Relaxed structures: Pm-3m YZn(110) on Fm-3m CaO(100)

2 cells of YZn(110) on 3 of CaO(100), with [001] along [011]; the film is strained by +1.2% and −4.6% in the plane and +1.7% along its normal. The learned potential PET-MAD placed the film on the substrate, for up to three pairs of terminations. DFT then relaxed up to 6 Å on each side of the interface, with the rest of the substrate held and the rest of the film rigid, and the same atoms of each slab alone.

The interface (24 Ca, 24 O, 10 Y and 10 Zn atoms), relaxed in r2SCAN+rVV10:
68
Lattice="3.3892 0 0 0 10.1675 0 0 0 43.2" pbc="T T F"
Ca 1.695 1.692 6.716
O 3.389 3.386 6.747
Ca 1.695 5.081 6.716
O 3.389 6.775 6.747
Ca 1.695 8.47 6.716
O 3.389 10.165 6.747
O 1.694 1.694 9.092
Ca 0.001 3.388 9.082
O 1.694 5.084 9.092
Ca 0.001 6.777 9.082
O 1.694 8.473 9.092
Ca 0.001 10.166 9.082
O 0 0 11.473
Ca 1.695 1.695 11.473
O 0 3.389 11.473
Ca 1.695 5.084 11.473
O 0 6.778 11.473
Ca 1.695 8.473 11.473
Ca 0 0 13.87
O 1.695 1.695 13.87
Ca 0 3.389 13.87
O 1.695 5.084 13.87
Ca 0 6.778 13.87
O 1.695 8.473 13.87
O 0 0 16.267
Ca 1.695 1.695 16.267
O 0 3.389 16.267
Ca 1.695 5.084 16.267
O 0 6.778 16.267
Ca 1.695 8.473 16.267
Ca 0 0 18.663
O 1.695 1.695 18.663
Ca 0 3.389 18.663
O 1.695 5.084 18.663
Ca 0 6.778 18.663
O 1.695 8.473 18.663
O 0.001 0.047 21.02
O 0.001 6.728 21.024
Ca 1.696 8.47 20.957
Ca 1.696 1.698 21.112
Ca 1.696 5.079 21.114
O 0.001 3.389 21.195
O 1.697 8.47 23.137
Ca 0.002 6.918 23.386
Ca 0.002 10.024 23.375
O 1.697 1.572 23.7
Ca 0.002 3.386 23.68
O 1.697 5.202 23.711
Y 1.699 1.081 26.054
Y 1.699 5.669 26.071
Zn 0.007 8.495 26.38
Zn 0.006 3.381 26.732
Zn 0.007 0.729 28.688
Zn 0.007 5.738 28.709
Y 1.703 8.337 28.856
Y 1.702 3.248 29.083
Y 1.702 0.731 31.452
Zn 0.007 3.273 31.452
Y 1.702 5.815 31.452
Zn 0.007 8.357 31.452
Zn 0.011 0.733 34.027
Y 1.705 3.272 33.983
Zn 0.011 5.817 34.027
Y 1.705 8.356 33.983
Y 1.7 0.728 36.516
Zn 0.006 3.268 36.504
Y 1.7 5.812 36.516
Zn 0.006 8.351 36.504

The strained slab of Pm-3m YZn(110) alone (10 Y and 10 Zn atoms), relaxed in r2SCAN+rVV10:
20
Lattice="3.3892 0 0 0 10.1675 0 0 0 24" pbc="T T F"
Y 1.709 0.706 6.932
Y 1.709 5.787 6.93
Zn 0.012 3.245 6.954
Zn 0.01 8.326 6.955
Zn 0.012 0.711 9.424
Zn 0.012 5.795 9.425
Y 1.703 3.25 9.478
Y 1.7 8.334 9.478
Y 1.707 0.708 12.007
Zn 0.012 3.25 12.007
Y 1.707 5.792 12.007
Zn 0.012 8.333 12.007
Y 1.71 3.249 14.537
Y 1.71 8.332 14.537
Zn 0.016 0.71 14.581
Zn 0.016 5.793 14.581
Y 1.705 0.704 17.07
Zn 0.011 3.244 17.059
Y 1.705 5.788 17.07
Zn 0.011 8.328 17.059
